Relaxed structures: I41/amd ScPO4(100) on Fm-3m PbS(110)

2 cells of ScPO4(100) on 3 of PbS(110), with [001] along [001]; the film is strained by +2.5% and −3.9% in the plane and +0.0% along its normal. The learned potential PET-MAD placed the film on the substrate, for up to three pairs of terminations. DFT then relaxed up to 6 Å on each side of the interface, with the rest of the substrate held and the rest of the film rigid, and the same atoms of each slab alone.

The interface (96 O, 24 P, 33 Pb, 33 S and 24 Sc atoms), relaxed in r2SCAN+rVV10:
210
Lattice="0 5.9444 0 -12.6099 0 0 0 0 56" pbc="T T F"
Pb -12.608 0.223 7.166
Pb -8.405 0.223 7.166
Pb -4.202 0.223 7.166
S -8.409 2.885 7.241
S -4.206 2.885 7.241
S -0.003 2.885 7.241
S -10.508 0.034 9.015
S -6.305 0.034 9.015
S -2.101 0.034 9.015
Pb -10.51 3.016 9.083
Pb -6.307 3.016 9.083
Pb -2.104 3.016 9.083
Pb -8.408 0.081 11.386
Pb -4.205 0.081 11.386
Pb -0.002 0.081 11.386
S -12.608 2.871 11.414
S -8.404 2.871 11.414
S -4.201 2.871 11.414
S -10.508 0 13.409
S -6.305 0 13.409
S -2.102 0 13.409
Pb -10.508 2.972 13.409
Pb -6.305 2.972 13.409
Pb -2.102 2.972 13.409
Pb -8.407 0 15.51
Pb -4.203 0 15.51
Pb 0 0 15.51
S -8.407 2.972 15.51
S -4.203 2.972 15.51
S 0 2.972 15.51
S -10.508 0 17.612
S -6.305 0 17.612
S -2.102 0 17.612
Pb -10.508 2.972 17.612
Pb -6.305 2.972 17.612
Pb -2.102 2.972 17.612
Pb -8.407 0 19.714
Pb -4.203 0 19.714
Pb 0 0 19.714
S -8.407 2.972 19.714
S -4.203 2.972 19.714
S 0 2.972 19.714
S -10.508 0 21.815
S -6.305 0 21.815
S -2.102 0 21.815
Pb -10.508 2.972 21.815
Pb -6.305 2.972 21.815
Pb -2.102 2.972 21.815
Pb -12.602 0.01 23.85
Pb -8.409 0.02 23.833
Pb -4.198 0.014 23.857
S -8.404 2.916 23.859
S -4.149 3.006 23.967
S -0.014 2.996 24.001
S -2.054 0.144 25.843
S -10.625 5.862 25.956
Pb -2.063 2.985 26.054
S -6.195 5.907 26.071
Pb -10.527 2.981 26.24
Pb -6.273 2.984 26.339
Pb -8.443 0.037 27.783
Pb -4.05 0.024 27.921
Pb -0.06 0.04 27.966
S -12.459 2.826 28.285
S -8.353 3.252 28.335
S -4.329 2.8 28.357
O -11.257 0.286 30.014
O -1.874 5.779 29.99
O -5.096 0.292 30.075
O -8.126 5.748 30.114
Sc -5.006 2.276 31.125
Sc -8.164 3.769 31.135
P -1.863 0.785 31.181
O -9.327 1.807 31.193
O -7.008 1.832 31.205
O -3.01 1.818 31.189
O -0.7 1.799 31.211
Sc -11.324 2.264 31.17
O -10.17 4.211 31.156
O -6.159 4.205 31.193
O -12.486 4.266 31.182
O -3.839 4.267 31.185
P -5.029 5.249 31.233
P -11.3 5.257 31.187
P -8.156 0.808 31.256
Sc -1.858 3.79 31.294
O -11.298 0.263 32.393
O -5.019 0.252 32.435
O -1.863 5.77 32.389
O -8.162 5.811 32.463
O -11.316 2.782 33.271
O -4.981 2.786 33.272
O -8.168 3.268 33.274
O -1.851 3.27 33.293
Sc -11.296 0.771 34.477
Sc -5.01 0.78 34.483
O -9.32 1.3 34.491
O -6.989 1.311 34.487
O -3.01 1.295 34.477
O -0.68 1.304 34.474
P -8.158 2.309 34.47
P -1.849 2.299 34.486
P -11.307 3.748 34.466
P -4.994 3.748 34.466
O -12.477 4.749 34.473
O -6.163 4.747 34.482
O -10.148 4.759 34.471
O -3.831 4.759 34.48
Sc -8.151 5.272 34.493
Sc -1.851 5.29 34.494
O -11.29 2.793 35.665
O -4.985 2.793 35.665
O -8.162 3.269 35.666
O -1.857 3.269 35.666
O -11.32 0.297 36.568
O -5.015 0.297 36.568
O -8.135 5.765 36.568
O -1.83 5.765 36.568
P -8.153 0.785 37.756
P -1.848 0.785 37.756
O -9.321 1.784 37.756
O -6.997 1.796 37.758
O -3.016 1.784 37.756
O -0.692 1.796 37.758
Sc -11.308 2.307 37.757
Sc -5.003 2.307 37.757
Sc -8.149 3.752 37.758
Sc -1.844 3.752 37.758
O -12.458 4.266 37.758
O -10.134 4.279 37.756
O -6.153 4.266 37.758
O -3.829 4.279 37.756
P -11.302 5.277 37.757
P -4.997 5.277 37.757
O -11.315 0.297 38.945
O -5.01 0.297 38.945
O -8.137 5.766 38.945
O -1.832 5.766 38.945
O -11.288 2.793 39.847
O -4.983 2.793 39.847
O -8.167 3.269 39.848
O -1.862 3.269 39.848
Sc -11.301 0.779 41.038
Sc -4.996 0.779 41.038
O -9.305 1.294 41.038
O -6.981 1.307 41.036
O -3 1.294 41.038
O -0.676 1.307 41.036
P -8.15 2.305 41.037
P -1.845 2.305 41.037
P -11.305 3.757 41.036
P -5 3.757 41.036
O -12.474 4.756 41.035
O -10.149 4.768 41.037
O -6.169 4.756 41.035
O -3.844 4.768 41.037
Sc -8.156 5.279 41.037
Sc -1.851 5.279 41.037
O -11.29 2.793 42.225
O -4.985 2.793 42.225
O -8.162 3.269 42.225
O -1.857 3.269 42.225
O -11.32 0.297 43.128
O -5.015 0.297 43.128
O -8.135 5.765 43.127
O -1.83 5.765 43.127
P -8.149 0.78 44.313
P -1.844 0.78 44.313
O -9.318 1.775 44.311
O -6.987 1.784 44.318
O -3.013 1.775 44.311
O -0.682 1.784 44.318
Sc -11.303 2.335 44.33
Sc -4.998 2.335 44.33
Sc -8.151 3.725 44.33
Sc -1.846 3.725 44.33
O -12.468 4.278 44.319
O -10.137 4.287 44.31
O -6.163 4.278 44.319
O -3.832 4.287 44.31
P -11.306 5.282 44.313
P -5 5.282 44.313
O -11.305 0.308 45.503
O -5 0.308 45.503
O -8.151 5.754 45.504
O -1.846 5.754 45.504
O -11.298 2.863 46.392
O -4.993 2.863 46.392
O -8.156 3.197 46.393
O -1.851 3.197 46.393
Sc -11.303 0.887 47.51
Sc -4.998 0.887 47.51
Sc -8.151 5.164 47.508
Sc -1.846 5.164 47.508
O -9.296 1.248 47.699
O -2.991 1.248 47.699
O -7.005 1.251 47.693
O -0.7 1.251 47.693
P -8.151 2.301 47.681
P -1.846 2.301 47.681
P -11.303 3.758 47.68
P -4.998 3.758 47.68
O -12.449 4.81 47.693
O -10.158 4.812 47.698
O -6.144 4.81 47.693
O -3.853 4.812 47.698
O -11.305 2.722 48.766
O -5 2.722 48.766
O -8.152 3.338 48.768
O -1.847 3.338 48.768

The strained slab of I41/amd ScPO4(100) alone (96 O, 24 P and 24 Sc atoms), relaxed in r2SCAN+rVV10:
144
Lattice="0 5.9444 0 -12.6099 0 0 0 0 32" pbc="T T F"
O -11.261 0.368 6.624
O -4.957 0.368 6.624
O -8.109 5.703 6.624
O -1.805 5.703 6.623
P -8.109 0.791 7.717
P -1.804 0.79 7.717
O -9.255 1.842 7.706
O -6.964 1.843 7.704
O -2.95 1.842 7.706
O -0.659 1.843 7.705
O -12.407 4.228 7.704
O -10.116 4.229 7.706
O -6.102 4.228 7.704
O -3.811 4.229 7.706
P -11.262 5.28 7.717
P -4.957 5.28 7.717
Sc -11.262 2.201 7.876
Sc -4.957 2.201 7.876
Sc -8.109 3.869 7.876
Sc -1.804 3.869 7.876
O -11.264 0.232 9.002
O -4.959 0.232 9.002
O -8.107 5.838 9.002
O -1.802 5.839 9.002
O -11.26 2.786 9.89
O -4.955 2.785 9.89
O -8.112 3.286 9.89
O -1.806 3.286 9.89
Sc -11.262 0.762 11.073
Sc -4.957 0.762 11.073
O -9.276 1.309 11.078
O -6.942 1.317 11.083
O -2.971 1.309 11.078
O -0.637 1.317 11.083
P -8.112 2.314 11.081
P -1.807 2.314 11.081
P -11.26 3.757 11.081
P -4.955 3.757 11.08
O -12.43 4.754 11.082
O -10.096 4.763 11.078
O -6.125 4.754 11.082
O -3.791 4.763 11.078
Sc -8.109 5.309 11.074
Sc -1.804 5.309 11.074
O -11.249 2.798 12.269
O -4.944 2.798 12.269
O -8.122 3.274 12.269
O -1.817 3.274 12.269
O -11.279 0.302 13.172
O -4.974 0.302 13.172
O -8.095 5.77 13.171
O -1.79 5.77 13.171
P -8.112 0.789 14.36
P -1.807 0.789 14.36
O -9.281 1.788 14.359
O -6.956 1.801 14.361
O -2.976 1.788 14.359
O -0.651 1.801 14.361
Sc -11.268 2.312 14.361
Sc -4.963 2.312 14.361
Sc -8.108 3.756 14.362
Sc -1.803 3.756 14.362
O -12.417 4.271 14.361
O -10.093 4.284 14.36
O -6.112 4.271 14.361
O -3.788 4.284 14.36
P -11.261 5.282 14.36
P -4.957 5.282 14.36
O -11.275 0.302 15.549
O -4.97 0.302 15.549
O -8.097 5.77 15.549
O -1.792 5.77 15.549
O -11.247 2.797 16.451
O -4.942 2.797 16.451
O -8.127 3.274 16.452
O -1.822 3.274 16.452
Sc -11.261 0.784 17.641
Sc -4.956 0.784 17.641
O -9.265 1.298 17.641
O -6.941 1.312 17.639
O -2.96 1.298 17.641
O -0.636 1.312 17.639
P -8.109 2.309 17.64
P -1.804 2.309 17.64
P -11.265 3.762 17.639
P -4.96 3.762 17.639
O -12.433 4.761 17.639
O -10.109 4.773 17.641
O -6.128 4.761 17.639
O -3.804 4.773 17.641
Sc -8.115 5.284 17.64
Sc -1.81 5.284 17.64
O -11.249 2.798 18.828
O -4.944 2.798 18.828
O -8.122 3.274 18.829
O -1.817 3.274 18.829
O -11.279 0.302 19.732
O -4.974 0.302 19.732
O -8.095 5.77 19.731
O -1.79 5.77 19.731
P -8.108 0.785 20.917
P -1.803 0.785 20.917
O -9.277 1.78 20.914
O -6.946 1.789 20.922
O -2.972 1.78 20.914
O -0.641 1.789 20.922
Sc -11.263 2.34 20.934
Sc -4.958 2.34 20.934
Sc -8.111 3.73 20.933
Sc -1.806 3.73 20.933
O -12.427 4.283 20.923
O -10.096 4.291 20.914
O -6.122 4.283 20.923
O -3.791 4.291 20.914
P -11.265 5.286 20.917
P -4.96 5.286 20.917
O -11.264 0.313 22.107
O -4.96 0.313 22.107
O -8.11 5.759 22.108
O -1.805 5.759 22.108
O -11.258 2.868 22.996
O -4.953 2.868 22.996
O -8.115 3.201 22.997
O -1.81 3.201 22.997
Sc -11.262 0.892 24.113
Sc -4.957 0.892 24.113
Sc -8.111 5.169 24.112
Sc -1.806 5.169 24.112
O -9.256 1.253 24.303
O -6.964 1.256 24.297
O -2.951 1.253 24.303
O -0.659 1.256 24.297
P -8.111 2.305 24.285
P -1.806 2.305 24.285
P -11.263 3.763 24.283
P -4.958 3.763 24.283
O -12.409 4.815 24.297
O -10.118 4.816 24.301
O -6.104 4.815 24.297
O -3.813 4.816 24.301
O -11.265 2.727 25.37
O -4.96 2.727 25.37
O -8.111 3.342 25.371
O -1.806 3.342 25.371
